Relaxed structures: amorphous SiO2/HfO2 with an oxide layer of 75% La and 25% Ge

Each slab has the added oxide between SiO2 below and HfO2 above. Learned potentials melted, quenched and relaxed it. DFT then relaxed only its middle, for up to 12 steps.

A slab (Ge2Hf24La6O109Si24), relaxed in r2SCAN:
165
Lattice="10.5 0 0 0 10.5 0 0 0 30" pbc="T T F"
O 7.549 8.555 5.475
O 10.416 8.448 5.612
O 9.002 6.321 5.656
O 5.518 10.246 5.819
O 6.22 2.295 6.006
Si 8.935 7.883 6.016
O 3.552 1.296 6.116
O 8.865 1.651 6.199
O 2.268 9.375 6.228
O 0.997 1.225 6.345
O 2.024 6.709 6.268
O 0.493 4.634 6.415
Si 5.123 1.172 6.497
O 8.237 4.099 6.466
Si 1.264 8.144 6.515
Si 6.49 9.203 6.554
Si 7.66 2.62 6.718
Si 9.44 5.14 6.684
Si 2.34 0.419 6.75
Si 1.809 5.321 7.135
Si 10.136 1.412 7.169
O 3.163 4.462 7.437
O 5.609 8.139 7.409
O 8.773 8.165 7.624
O 7.305 10.165 7.602
O 9.89 0.076 8.048
O 5.156 1.197 8.134
O 0.75 8.021 8.064
O 10.246 2.674 8.198
O 9.471 5.821 8.162
O 7.465 2.416 8.322
Si 8.641 9.618 8.326
O 2.434 0.303 8.36
O 1.423 5.681 8.688
O 5.323 3.706 8.835
Si 4.047 4.688 8.829
O 4.529 6.225 8.841
Si 0.167 6.698 8.861
Si 5.025 7.752 8.885
Si 6.013 2.256 9.031
O 3.753 8.69 9.302
Si 2.96 10.067 9.724
Si 10.358 2.574 9.828
O 6.226 7.868 9.934
O 8.226 9.93 9.886
O 1.316 3.191 10.057
O 3.466 4.466 10.334
O 10.184 7.126 10.297
O 6.431 1.517 10.419
O 9.19 3.457 10.42
O 1.625 9.634 10.543
O 10.427 1.103 10.558
O 3.784 0.591 10.748
Si 7.396 0.278 11.038
Si 2.247 3.811 11.173
Si 0.446 10.334 11.4
Si 6.473 7.975 11.542
Si 9.57 7.612 11.702
O 7.978 7.352 11.793
O 9.831 9.214 11.836
O 6.556 9.608 11.833
O 2.775 2.616 12.124
La 7.917 3.564 12.133
O 1.58 4.988 12.06
O 8.213 1.082 12.175
Si 3.873 1.417 12.194
O 5.414 7.176 12.399
O 5.201 2.174 12.766
O 0.967 0.228 12.908
O 10.302 6.817 12.862
O 2.476 8.457 13.042
O 9.735 4.31 13.246
Si 0.441 5.352 13.291
O 3.517 0.348 13.393
La 3.381 6.45 13.428
Si 2.188 9.895 13.625
La 8.518 0.075 14.405
O 7.621 2.923 14.371
O 1.424 5.68 14.498
Hf 5.621 2.336 14.786
O 6.31 0.445 14.855
O 4.756 4.302 15.207
O 2.047 9.778 15.259
O 4.367 7.335 15.38
O 9.434 8.763 15.721
O 1.679 2.94 15.789
Ge 7.974 3.853 15.85
O 7.359 5.517 15.77
La 4.625 9.704 15.79
O 10.088 0.876 15.855
O 4.202 1.659 15.982
Hf 5.408 6.013 16.326
O 9.593 4.026 16.362
O 6.634 8.476 16.43
Hf 0.518 9.578 16.57
O 6.73 2.911 16.683
Hf 3.316 3.335 16.724
Hf 0.27 2.385 17.066
La 9.096 6.834 17.088
O 3.922 5.219 17.467
O 0.637 7.86 17.665
O 7.844 0.51 17.801
Ge 7.06 9.465 17.815
O 0.84 0.393 18.08
O 5.405 10.194 18.176
O 1.892 3.093 18.282
O 6.081 6.289 18.315
O 4.665 2.817 18.392
Hf 6.507 1.901 18.598
O 9.639 2.874 18.692
O 7.989 8.329 18.764
Hf 5.038 4.642 19.17
O 7.123 3.529 19.441
O 8.692 5.846 19.429
O 2.939 9.128 19.517
La 1.793 6.946 19.741
Hf 1.361 10.444 19.969
Hf 9.104 3.983 20.1
O 3.281 4.838 20.068
Hf 7.067 6.98 20.059
Hf 4.557 10.212 20.11
O 3.041 1.196 20.16
Hf 2.189 3.121 20.253
O 5.852 1.267 20.413
O 0.569 4.753 20.5
O 5.797 8.574 20.546
O 0.62 1.741 20.636
O 0.593 8.678 20.587
O 6 5.414 20.7
O 4.297 3.357 22.225
O 9.549 3.36 22.215
O 4.298 6.854 22.225
O 9.55 6.853 22.215
O 4.302 10.354 22.223
O 9.553 10.352 22.215
O 1.577 3.349 22.417
O 6.824 3.353 22.42
O 1.577 6.849 22.419
O 6.826 6.852 22.421
O 1.58 10.349 22.414
O 6.827 10.352 22.416
Hf 0.467 1.598 22.699
Hf 5.714 1.601 22.709
Hf 0.464 5.099 22.702
Hf 5.712 5.103 22.71
Hf 0.467 8.598 22.7
Hf 5.715 8.602 22.708
Hf 3.048 3.348 23.809
Hf 8.302 3.352 23.803
Hf 3.049 6.848 23.809
Hf 8.303 6.85 23.804
Hf 3.049 10.348 23.806
Hf 8.303 10.35 23.801
O 1.903 1.597 24.23
O 4.345 1.602 24.18
O 7.158 1.601 24.23
O 9.597 1.604 24.169
O 1.902 5.096 24.232
O 4.343 5.103 24.183
O 7.155 5.102 24.233
O 9.595 5.104 24.176
O 1.903 8.6 24.231
O 4.345 8.601 24.18
O 7.157 8.603 24.231
O 9.597 8.6 24.171

A slab (Ge2Hf24La6O109Si24), relaxed in r2SCAN:
165
Lattice="10.5 0 0 0 10.5 0 0 0 29" pbc="T T F"
O 5.884 4.93 5.01
O 6.747 2.186 5.096
O 7.482 9.965 5.162
O 4.007 6.961 5.294
O 6.456 7.503 5.308
O 4.28 2.982 5.459
O 2.08 8.963 5.502
O 2.395 1.121 5.578
O 1.597 6.34 5.631
Si 5.82 3.424 5.665
O 1.711 3.65 5.662
Si 5.43 6.338 5.737
Si 7.099 0.85 5.962
Si 2.645 7.499 5.984
O 8.898 7.745 6.02
Si 7.484 8.54 5.974
Si 2.865 2.581 6.099
O 9.919 5.189 6.081
Si 1.023 4.974 6.273
Si 1.762 10.338 6.333
O 0.201 0.15 6.662
O 5.765 0.5 6.862
Si 9.241 6.435 6.911
O 8.332 1.097 6.982
O 6.34 3.605 7.206
O 5.428 6.012 7.352
O 7.07 8.876 7.522
O 7.943 5.783 7.602
O 2.886 7.628 7.588
O 3.097 2.569 7.698
Si 9.657 0.679 7.792
O 2.472 10.2 7.776
O 1.308 4.886 7.875
Si 6.574 5.019 7.989
O 10.321 6.966 8.032
Si 6.027 9.979 8.112
Si 3.154 8.936 8.51
O 10.076 2.051 8.587
O 4.735 9.194 8.64
Si 0.772 5.98 8.941
O 9.287 10.064 8.905
Si 3.293 2.626 9.285
O 6.538 0.304 9.403
O 6.55 4.896 9.567
O 4.1 1.307 9.838
O 4.167 3.883 9.794
O 2.174 6.063 9.864
Si 0.372 2.06 10.017
O 1.838 2.729 9.964
O 2.541 8.793 10.001
O 10.423 5.66 10.334
Si 5.608 1.123 10.433
Si 9.838 9.9 10.436
O 0.536 0.528 10.48
Si 5.594 4.056 10.564
O 6.267 2.562 10.7
O 10.383 8.429 10.708
O 10.084 2.861 11.193
Si 1.318 5.809 11.24
Si 2.443 8.578 11.6
O 8.864 10.181 11.731
O 5.576 0.356 11.859
O 5.589 4.715 11.992
O 1.763 7.133 12.098
O 3.986 8.676 12.13
O 1.108 4.699 12.391
Si 0.195 3.357 12.623
O 1.643 9.591 12.578
La 9.953 8.129 12.89
Si 4.769 9.869 12.873
O 7.759 7.018 12.978
O 1.247 2.287 13.23
La 7.967 0.667 13.698
O 9.459 3.482 13.671
La 6.942 4.644 13.701
O 6.015 9.185 13.66
O 3.875 0.287 13.862
Hf 1.789 0.595 14.016
Si 7.017 7.946 14.063
O 6.631 2.375 14.268
O 10.434 10.461 14.462
O 8.195 8.866 14.689
O 4.643 4.534 14.818
O 6.232 6.924 15.026
O 0.118 7.184 15.14
La 4.708 2.359 15.646
O 2.081 1.306 15.888
La 10.099 2.663 16.005
O 1.373 4.496 15.994
Ge 0.208 5.785 16.146
Hf 5.042 5.828 16.21
O 8.471 0.796 16.322
La 9.865 9.198 16.327
O 9.134 4.986 16.389
O 6.222 4.4 16.852
O 3.611 6.025 17.578
O 5.826 1.939 17.672
O 3.431 2.948 17.739
O 0.79 6.248 17.792
O 3.515 10.157 17.79
O 0.639 10.42 17.784
O 6.176 6.78 17.885
O 0.791 2.919 18.04
O 8.465 2.95 18.021
O 6.272 9.632 17.962
Hf 2.308 1.132 18.062
Hf 7.693 4.915 18.139
Hf 7.526 0.98 18.156
Hf 2.252 4.58 18.179
O 8.592 6.897 18.411
Ge 7.264 8.19 18.504
O 8.653 9.419 18.479
Hf 4.923 2.799 19.39
Hf 4.713 9.919 19.378
Hf 4.774 6.402 19.493
Hf 10.294 6.379 19.544
Hf 9.989 2.917 19.571
Hf 10.306 10.087 19.581
O 3.682 1.24 19.716
O 8.984 1.152 19.667
O 3.735 4.604 19.663
O 6.34 4.628 19.74
O 9.063 4.73 19.699
O 3.888 8.121 19.666
O 1.085 4.743 19.924
O 0.581 8.206 19.93
O 1.064 1.184 19.969
O 6.286 1.155 19.968
O 6.454 8.072 20.044
O 5.137 2.914 21.624
O 10.386 2.914 21.63
O 5.139 6.414 21.618
O 10.388 6.413 21.62
O 5.141 9.924 21.622
O 10.39 9.927 21.62
O 2.411 2.913 21.824
O 7.662 2.917 21.827
O 2.41 6.411 21.808
O 7.662 6.419 21.815
O 2.414 9.917 21.811
O 7.665 9.921 21.818
Hf 1.295 1.164 22.11
Hf 6.546 1.168 22.112
Hf 1.294 4.662 22.109
Hf 6.547 4.667 22.107
Hf 1.299 8.165 22.097
Hf 6.549 8.169 22.105
Hf 3.882 2.912 23.207
Hf 9.13 2.917 23.213
Hf 3.879 6.412 23.197
Hf 9.131 6.417 23.202
Hf 3.88 9.914 23.201
Hf 9.134 9.918 23.205
O 2.731 1.16 23.636
O 5.17 1.166 23.581
O 7.983 1.167 23.641
O 10.422 1.164 23.584
O 2.732 4.667 23.633
O 5.17 4.666 23.573
O 7.981 4.672 23.635
O 10.421 4.669 23.581
O 2.732 8.162 23.622
O 5.17 8.165 23.569
O 7.983 8.168 23.633
O 10.422 8.169 23.564

A slab (Ge2Hf24La6O109Si24), relaxed in r2SCAN:
165
Lattice="10.5 0 0 0 10.5 0 0 0 29" pbc="T T F"
O 0.84 8.941 5.014
O 9.098 7.178 5.256
O 5.346 7.885 5.333
O 3.725 9.862 5.277
O 8.989 4.465 5.519
O 6.382 10.398 5.468
O 1.665 0.791 5.581
O 8.192 1.866 5.674
O 2.261 3.598 5.745
O 4.191 5.452 5.709
O 6.791 5.821 5.734
Si 2.143 9.735 5.718
Si 9.937 8.491 5.793
Si 5.168 9.394 5.901
O 8.937 9.77 5.883
Si 8.383 5.905 6.003
Si 5.375 6.476 6.132
Si 7.77 0.373 6.182
Si 1.586 2.216 6.343
Si 9.028 3.075 6.37
O 0.037 2.566 6.549
Si 2.922 4.879 6.537
O 1.899 6.135 6.776
O 2.336 8.826 7.079
O 10.449 7.977 7.248
O 5.347 9.317 7.529
O 8.534 5.994 7.628
Si 1.474 7.513 7.556
O 2.355 1.893 7.729
O 5.153 6.781 7.729
O 7.542 0.557 7.777
O 8.458 3.424 7.868
O 3.437 4.273 7.968
Si 5.214 8.133 8.644
Si 8.52 4.809 8.739
Si 2.932 2.97 8.783
O 1.513 7.212 9.125
O 10.03 4.832 9.329
Si 7.713 0.627 9.403
O 3.88 8.485 9.495
O 4.092 2.267 9.618
O 1.767 3.477 9.802
O 6.337 7.867 9.783
O 7.446 5.033 9.871
O 8.512 9.736 9.9
O 6.17 0.686 9.973
O 8.489 1.787 10.175
Si 0.535 4.264 10.441
Si 5.236 1.827 10.675
Si 1.134 7.196 10.668
O 6.041 3.197 11.045
O 10.242 7.983 11.019
Si 3.51 8.781 11.043
Si 9.55 9.468 11.101
O 0.199 0.125 11.187
O 0.978 5.681 11.22
O 2.817 10.23 11.176
Si 6.729 4.621 11.268
Si 6.026 7.42 11.321
O 5.646 5.842 11.463
O 2.37 7.736 11.525
O 10.309 3.576 11.665
O 4.844 8.389 11.896
Si 1.569 0.204 12.118
O 4.744 1.296 12.086
O 7.344 7.606 12.222
La 8.797 1.995 12.428
O 7.766 4.487 12.495
O 1.724 1.746 12.607
O 8.782 9.661 12.565
La 9.812 5.447 13.186
Si 7.952 8.515 13.432
O 1.369 9.732 13.36
O 7.14 1.847 14.052
Si 1.494 2.483 14.1
La 4.544 1.725 14.194
O 2.527 3.736 14.245
O 10.435 2.862 14.314
O 8.866 7.513 14.291
O 6.809 9.246 14.321
O 4.002 9.773 14.436
O 2.181 1.355 15.095
O 5.382 6.963 15.08
Ge 5.278 8.756 15.052
O 0.242 5.521 15.175
Hf 1.969 9.749 15.278
O 1.921 7.769 15.564
O 7.597 3.867 15.732
La 2.612 5.627 15.731
Ge 7.362 2.055 15.783
O 10.49 9.951 15.771
O 5.886 1.065 16.132
Hf 6.528 5.564 16.056
O 4.941 4.291 16.298
La 10.095 7.635 16.493
O 8.875 1.657 16.598
O 4.967 9.07 16.74
La 9.875 4.018 16.822
O 8.207 6.104 17.078
Hf 10.431 0.519 17.492
O 1.917 10.049 17.457
O 0.98 5.799 17.623
O 0.914 2.365 17.764
O 6.606 2.432 17.955
O 5.873 5.954 17.965
Hf 5.52 0.518 18.131
O 6.898 9.394 18.206
Hf 5.049 3.818 18.287
O 9.924 9.259 18.263
Hf 5.145 7.957 18.443
O 4.03 1.998 18.532
O 3.292 7.299 18.621
O 3.24 4.428 18.773
O 8.751 4.159 19.023
O 9.085 0.878 19.246
O 4.252 9.697 19.151
Hf 2.147 2.526 19.315
Hf 7.668 5.907 19.304
Hf 2.275 9.335 19.306
Hf 1.905 5.925 19.362
Hf 7.863 2.411 19.534
O 8.848 7.404 19.547
Hf 8.34 9.346 19.53
O 1.414 0.643 19.856
O 6.454 0.814 19.93
O 6.274 4.168 19.906
O 1.161 7.737 19.949
O 1.063 4.123 19.979
O 6.293 7.519 19.981
O 2.35 2.408 21.569
O 7.599 2.419 21.561
O 2.352 5.914 21.568
O 7.602 5.905 21.561
O 2.348 9.411 21.569
O 7.596 9.407 21.56
O 5.072 2.413 21.755
O 10.324 2.413 21.755
O 5.075 5.911 21.753
O 10.327 5.913 21.76
O 5.071 9.413 21.756
O 10.322 9.412 21.755
Hf 6.188 0.662 22.044
Hf 6.195 4.162 22.046
Hf 6.191 7.662 22.043
Hf 0.941 0.662 22.051
Hf 0.944 4.162 22.051
Hf 0.943 7.663 22.053
Hf 8.857 2.412 23.145
Hf 3.612 5.91 23.149
Hf 8.856 5.909 23.147
Hf 8.855 9.41 23.144
Hf 3.61 2.41 23.151
Hf 3.606 9.41 23.152
O 2.315 0.66 23.523
O 7.565 0.663 23.509
O 2.321 4.163 23.521
O 7.568 4.164 23.522
O 2.318 7.663 23.524
O 7.566 7.659 23.513
O 4.758 0.662 23.576
O 10.005 0.661 23.573
O 4.762 4.161 23.574
O 10.009 4.16 23.575
O 4.761 7.66 23.572
O 10.007 7.663 23.576

A slab (Ge2Hf24La6O109Si24), relaxed in r2SCAN:
165
Lattice="10.5 0 0 0 10.5 0 0 0 29" pbc="T T F"
O 9.739 0.756 5.017
O 1.187 9.284 5.147
O 9.006 8.667 5.345
O 8.738 3.546 5.444
O 8.251 6.157 5.429
Si 10.173 9.781 5.603
O 3.973 8.956 5.746
O 2.245 6.961 5.804
O 6.047 0.08 5.862
Si 9.345 2.083 5.928
O 5.645 2.652 5.954
O 3.972 4.904 5.953
O 6.487 8.022 6.015
Si 2.411 8.58 6.019
Si 8.047 7.609 6.142
Si 8.325 4.835 6.366
Si 5.438 9.182 6.421
O 3.032 2.526 6.472
O 0.265 2.458 6.594
Si 4.377 3.445 6.585
Si 6.451 1.424 6.666
Si 2.793 5.747 6.732
O 8.058 1.578 6.788
Si 1.647 2.975 7.226
O 1.712 4.614 7.204
O 6.914 4.845 7.212
O 10.213 9.863 7.224
O 9.506 5.06 7.478
O 2.159 9.079 7.555
O 8.411 7.379 7.751
O 3.34 6.514 8.045
O 4.755 3.789 8.146
O 0.404 7.352 8.148
O 5.422 9.258 8.065
O 5.941 1.275 8.199
Si 0.667 8.96 8.168
Si 9.608 6.411 8.377
Si 6.05 4.673 8.593
O 1.731 2.239 8.655
Si 5.487 0.007 9.099
O 5.61 6.169 9.218
Si 4.048 6.544 9.45
O 0.572 9.441 9.691
O 6.886 4.095 9.813
O 4.218 0.489 9.923
O 9.374 5.979 9.926
O 3.845 7.973 10.139
Si 1.335 2.511 10.212
O 6.622 10.083 10.225
O 0.346 3.794 10.395
O 3.446 5.412 10.443
O 0.746 1.21 10.933
O 2.733 2.909 11.001
Si 10.294 5.179 11.038
Si 0.826 10.087 11.165
O 1.006 6.196 11.328
Si 3.537 4.235 11.522
La 7.091 5.601 11.55
Si 3.532 8.65 11.571
O 2.408 9.796 11.574
Si 6.555 9.439 11.719
La 4.695 1.337 11.935
O 4.985 3.742 11.925
O 7.103 7.969 11.997
O 4.901 9.332 12.098
O 9.383 5.007 12.349
O 10.425 9.49 12.316
O 3.196 7.477 12.641
O 6.887 0.084 12.833
Ge 1.929 6.31 12.794
O 2.768 4.736 12.906
O 6.441 5.781 13.793
O 3.432 1.333 13.872
O 0.914 6.57 14.115
O 8.88 7.119 14.501
O 6.169 3.235 14.557
O 9.606 3.287 14.634
La 6.831 8.225 14.644
La 10.408 8.867 14.578
O 0.659 0.76 14.683
La 7.646 1.428 14.739
Hf 9.806 5.37 14.713
Ge 2.375 0.52 15.001
Si 6.507 4.757 15.03
La 3.609 3.478 15.156
O 2.433 9.244 15.213
O 4.732 7.843 15.277
O 8.453 9.827 15.318
O 1.396 4.213 15.638
O 5.731 0.363 15.812
O 7.939 4.997 15.791
Hf 0.273 2.436 15.959
O 5.235 5.015 16.046
Si 3.367 8.085 16.026
O 2.368 1.722 16.303
O 2.565 6.739 16.438
O 9.153 1.477 16.58
O 10.198 5.866 16.764
O 3.708 8.923 17.427
Hf 1.527 5.235 17.525
O 7.063 8.925 17.52
O 10.331 9.184 17.497
Hf 5.357 10.312 17.619
O 3.311 4.018 17.686
Hf 8.714 10.37 17.685
O 10.458 3.539 17.825
O 7.028 3.672 17.77
Hf 8.615 5.127 17.887
Hf 5.265 4.907 18.094
O 6.838 6.199 18.116
O 6.944 0.795 18.433
O 4.245 1.19 18.494
O 1.564 6.794 18.861
O 4.394 6.375 19.04
O 8.993 6.772 19.075
O 9.247 1.637 19.202
O 1.361 1.653 19.193
Hf 3.129 2.566 19.204
Hf 7.125 7.876 19.192
Hf 3.345 8.004 19.236
Hf 0.052 8.129 19.159
Hf 7.33 2.505 19.304
Si 0.102 2.712 19.393
O 5.251 9.031 19.591
O 8.687 9.279 19.626
O 5.226 3.656 19.679
O 1.418 4.034 19.671
O 8.759 4.049 19.693
O 1.722 9.197 19.737
O 3.449 2.807 21.314
O 6.937 2.805 21.317
O 10.424 2.807 21.311
O 3.459 8.059 21.306
O 6.949 8.056 21.312
O 10.439 8.057 21.309
O 3.445 0.086 21.5
O 6.943 0.086 21.509
O 10.44 0.085 21.502
O 3.447 5.334 21.51
O 6.943 5.335 21.515
O 10.441 5.332 21.509
Hf 1.692 4.226 21.794
Hf 5.195 4.221 21.803
Hf 8.689 4.22 21.8
Hf 1.693 9.476 21.787
Hf 5.195 9.472 21.79
Hf 8.691 9.471 21.793
Hf 3.441 1.557 22.895
Hf 6.939 1.558 22.902
Hf 10.436 1.558 22.894
Hf 3.45 6.812 22.894
Hf 6.947 6.812 22.901
Hf 10.445 6.81 22.895
O 1.69 0.417 23.312
O 5.187 0.411 23.318
O 8.692 0.412 23.32
O 1.684 2.857 23.261
O 5.189 2.854 23.279
O 8.683 2.855 23.278
O 1.696 5.67 23.318
O 5.194 5.666 23.326
O 8.698 5.664 23.324
O 1.7 8.11 23.258
O 5.2 8.108 23.27
O 8.696 8.107 23.272

A slab (Ge2Hf24La6O109Si24), relaxed in r2SCAN:
165
Lattice="10.5 0 0 0 10.5 0 0 0 29" pbc="T T F"
O 8.508 2.124 5.305
O 8 7.351 5.316
O 0.157 7.94 5.272
O 2.84 7.321 5.355
O 0.565 1.267 5.459
O 5.884 2.443 5.544
O 5.411 6.386 5.52
O 2.162 9.77 5.469
O 3.276 1.653 5.676
O 7.429 4.682 5.673
O 9.048 9.944 5.67
Si 9.534 1 5.938
Si 1.643 8.293 5.852
Si 9.2 8.319 5.921
Si 7.337 3.072 5.978
Si 6.974 6.236 5.991
Si 1.981 0.748 6.084
Si 3.934 6.487 6.214
O 3.195 5.057 6.439
Si 4.66 1.943 6.494
O 4.979 0.571 7.31
O 1.437 8.235 7.449
O 9.583 1.3 7.541
O 9.196 7.953 7.524
O 7.467 2.858 7.586
O 4.41 3.12 7.583
O 7.012 6.582 7.592
O 1.915 0.639 7.73
Si 3.121 4.091 7.727
O 4.149 7.168 7.656
O 1.792 3.168 7.859
O 7.395 0.229 8.156
Si 8.22 1.629 8.344
Si 5.835 0.018 8.563
Si 8.152 7.243 8.553
Si 1.863 1.843 8.822
O 9.012 5.844 8.892
O 5.49 8.969 8.887
O 3.122 5.011 9.067
Si 4.356 7.832 9.087
Si 1.404 8.239 9.057
O 0.82 6.832 9.633
O 2.939 8.433 9.58
O 3.189 1.923 9.743
O 0.506 9.422 9.676
O 8.347 2.192 9.825
O 0.629 1.844 9.864
O 5.652 0.842 9.951
Si 10.176 5.756 10
O 7.992 7.959 10.01
O 4.778 6.674 10.185
O 0.355 4.344 10.3
Si 3.774 5.407 10.502
O 4.402 3.981 10.988
O 9.191 0.151 11.14
Si 0.54 2.944 11.065
Si 3.497 2.646 11.161
Si 0.102 9.833 11.207
Si 8.557 1.593 11.309
O 9.308 6.089 11.368
Si 8.687 7.618 11.488
Si 5.714 0.8 11.584
O 2.732 5.827 11.659
O 2.003 2.904 11.826
O 10.017 8.457 11.9
O 7.1 1.603 12.022
O 9.687 2.632 11.957
O 1.286 10.496 12.004
O 4.376 1.665 12.109
O 5.535 9.864 12.193
O 7.746 7.567 12.758
O 5.69 5.717 13.04
La 7.983 4.887 13.34
Si 2.366 5.577 13.251
O 0.844 5.184 13.507
La 5.394 7.998 13.46
La 2.421 0.587 13.91
O 3.302 4.34 13.909
O 2.939 6.895 14.029
O 9.114 0.143 14.107
Ge 4.94 4.884 14.424
O 6.134 3.602 14.46
O 0.798 1.997 14.729
La 9.216 8.491 14.803
O 1.1 9.292 14.806
O 8.765 3.015 14.909
Ge 9.648 1.446 15.062
O 3.916 9.181 15.06
O 8.363 5.965 15.175
O 6.702 8.759 15.274
Hf 2.252 8.047 15.642
La 0.413 4.269 15.661
O 3.879 1.173 15.783
O 6.803 1.014 15.935
O 5.135 5.787 15.94
O 0.8 6.634 16.035
Hf 6.925 2.85 16.141
Hf 5.377 10.106 16.203
O 9.68 1.187 16.804
La 6.932 6.869 17.025
O 2.149 3.45 17.256
O 9.241 8.369 17.262
O 5.311 3.153 17.418
Hf 3.524 1.962 17.548
O 5.357 8.545 17.534
O 8.241 3.341 17.634
O 1.771 8.498 17.584
O 10.402 4.811 17.962
Hf 0.309 6.877 18.024
O 4.981 0.525 18.117
O 2.291 0.831 18.563
Hf 9.068 1.502 18.619
O 7.662 0.114 18.793
O 6.66 5.34 18.887
O 8.916 6.533 18.886
O 1.895 5.972 18.96
Hf 1.609 4.101 19.102
Hf 8.667 4.594 19.21
Hf 8.817 8.972 19.173
Hf 1.711 9.624 19.25
O 10.262 0.058 19.271
Hf 5.525 3.848 19.289
Hf 5.356 9.472 19.288
O 3.542 3.204 19.601
O 10.29 3.03 19.713
O 7.16 2.888 19.825
O 0.181 8.152 19.758
O 6.967 8.269 19.765
O 3.553 8.745 19.771
O 1.779 4.245 21.413
O 8.778 4.246 21.408
O 5.276 4.252 21.41
O 1.78 9.494 21.412
O 5.277 9.501 21.408
O 8.774 9.497 21.409
O 1.777 1.716 21.605
O 5.277 1.724 21.603
O 8.778 1.719 21.605
O 1.777 6.966 21.606
O 5.277 6.974 21.609
O 8.777 6.969 21.599
Hf 0.028 2.833 21.894
Hf 3.526 2.837 21.894
Hf 7.028 2.837 21.891
Hf 0.028 8.083 21.891
Hf 3.526 8.086 21.896
Hf 7.028 8.088 21.892
Hf 1.777 0.247 22.996
Hf 8.776 0.248 22.994
Hf 5.277 0.251 22.993
Hf 1.776 5.497 22.998
Hf 5.276 5.5 22.997
Hf 8.777 5.499 22.991
O 0.027 1.395 23.423
O 3.526 1.396 23.42
O 7.026 1.398 23.418
O 0.027 4.203 23.365
O 3.528 4.205 23.369
O 7.027 4.205 23.365
O 0.024 6.645 23.42
O 3.525 6.646 23.424
O 7.03 6.648 23.419
O 0.025 9.453 23.363
O 3.528 9.455 23.369
O 7.027 9.455 23.367

A slab (Ge2Hf24La6O109Si24), relaxed in r2SCAN:
165
Lattice="10.5 0 0 0 10.5 0 0 0 30" pbc="T T F"
O 2.934 7.616 5.357
O 2.021 5.082 5.51
O 2.283 10.496 5.725
O 10.009 3.853 5.876
O 4.697 5.555 5.915
Si 3.159 6.142 6.041
O 1.854 2.555 6.13
O 7.084 4.106 6.131
Si 2.674 8.983 6.239
Si 1.091 3.98 6.309
O 6.705 0.15 6.489
Si 2.622 1.268 6.709
O 4.266 1.364 6.696
Si 8.585 3.684 6.722
O 9.384 10.019 6.685
Si 6.032 5.204 6.805
O 4.204 9.258 6.816
Si 5.177 0.056 7.095
O 8.49 2.088 7.066
O 6.965 6.523 7.058
O 1.292 8.655 7.07
Si 8.154 0.487 7.216
O 9.471 7.399 7.288
Si 10.236 8.835 7.481
O 2.877 6.383 7.628
O 1.141 4.42 7.875
O 8.774 4.814 7.902
Si 8.352 6.4 7.921
O 2.164 1.002 8.268
O 5.543 4.683 8.278
Si 2.068 5.465 8.691
O 5.476 10.496 8.658
O 8.065 0.122 8.794
O 10.206 9.215 9.062
O 3.231 4.735 9.503
O 8.195 6.674 9.504
Si 4.817 4.758 9.722
O 1.245 6.302 9.848
Si 2.437 0.895 9.863
Si 5.268 10.188 10.201
Si 8.022 0.665 10.341
O 2.772 2.374 10.349
O 5.338 6.133 10.33
O 3.656 10.425 10.37
O 1.018 0.511 10.508
O 8.614 2.163 10.513
O 5.64 8.667 10.525
Si 0.023 9.754 10.518
O 6.487 0.55 10.892
O 4.998 3.598 10.866
Si 8.368 6.122 11.01
O 0.854 8.583 11.203
O 9.087 10.199 11.177
O 8.234 4.552 11.318
Si 0.859 6.969 11.306
Si 5.715 7.301 11.346
Si 3.717 2.853 11.561
Si 9.058 3.178 11.732
O 0.166 3.605 11.733
O 9.784 6.587 11.651
O 7.25 6.971 11.866
O 4.098 1.602 12.496
O 2.754 3.833 12.493
O 4.663 7.372 12.543
O 1.688 6.761 12.655
Si 1.203 3.321 12.96
O 1.387 1.706 13.228
O 8.85 2.509 13.164
Ge 3.003 1.085 13.831
O 10.434 9.016 13.855
O 2.683 9.906 13.924
La 8.814 7.259 14.232
Si 4.856 7.454 14.161
Hf 1.684 8.159 14.203
La 9.488 0.568 14.331
O 6.223 0.882 14.261
O 7.771 9.313 14.292
O 0.98 4.026 14.387
O 6.053 6.458 14.497
O 5.124 8.99 14.545
O 3.441 7.074 14.856
Si 6.396 9.907 14.86
La 3.379 4.476 15.007
O 3.636 2.054 15.139
O 5.721 3.898 15.277
O 0.592 6.869 15.36
O 8.301 5.425 15.469
Hf 6.043 2.059 15.862
O 0.513 1.19 16.064
La 9.756 3.804 16.242
O 7.997 2.172 16.296
Hf 6.455 5.517 16.336
O 6.428 10.131 16.486
O 1.624 9.04 16.565
O 9.035 8.306 16.695
O 4.331 5.238 16.922
O 6.084 7.487 16.921
Ge 1.352 0.214 17.229
Hf 0.304 7.516 17.229
O 10.105 5.724 17.694
O 3.04 0.43 17.75
O 5.426 1.963 17.757
O 7.441 4.496 17.848
La 3.976 8.468 17.784
Hf 7.414 8.806 17.756
O 2.141 6.754 18.31
O 2.335 3.48 18.401
O 8.286 10.415 18.629
O 0.517 0.185 18.742
O 9.831 3.382 18.766
Hf 3.654 5.126 18.775
La 7.685 2.193 18.889
Hf 3.75 1.918 18.951
O 7.709 7.084 19.043
Hf 8.77 5.348 19.14
O 4.79 6.691 19.133
O 10.435 8.119 19.38
O 5.734 9.166 19.36
O 4.817 3.7 19.695
Hf 0.969 3.495 20.047
Hf 9.657 10.029 20.05
Hf 1.356 6.998 20.233
Hf 6.166 7.419 20.343
O 2.365 5.115 20.449
O 4.583 1.039 20.494
O 2.216 1.956 20.468
O 9.3 1.48 20.626
O 10.243 5.275 20.612
O 2.888 8.216 20.575
O 7.631 4.43 20.672
O 7.797 9.096 20.857
Hf 5.817 3.793 21.512
Hf 5.893 10.343 21.457
O 6.762 1.914 21.568
O 4.973 5.696 21.562
O 7.376 6.807 21.908
O 5.334 8.363 22.108
O 1.807 10.171 22.107
O 1.442 3.527 22.232
O 1.661 6.787 22.247
O 9.818 10.146 22.23
Hf 3.019 1.535 22.369
Hf 8.624 1.392 22.521
O 4.067 3.353 22.521
Hf 2.961 5.147 22.546
Hf 8.657 5.215 22.486
O 9.704 7.005 22.484
Hf 3.25 8.571 22.555
O 9.313 3.31 22.726
O 4.245 10.495 22.793
Hf 8.32 8.514 22.892
O 7.317 10.308 22.89
O 6.748 4.727 23.266
Hf 5.875 6.591 23.345
O 3.879 6.738 23.607
Hf 0.625 10.244 23.82
Hf 0.45 3.359 23.926
Hf 0.564 6.897 23.945
O 1.838 1.576 24.032
O 9.834 1.394 24.213
O 1.919 8.623 24.185
O 1.83 5.002 24.255
O 9.854 5.185 24.266
O 7.15 7.718 24.297
O 9.892 8.655 24.37
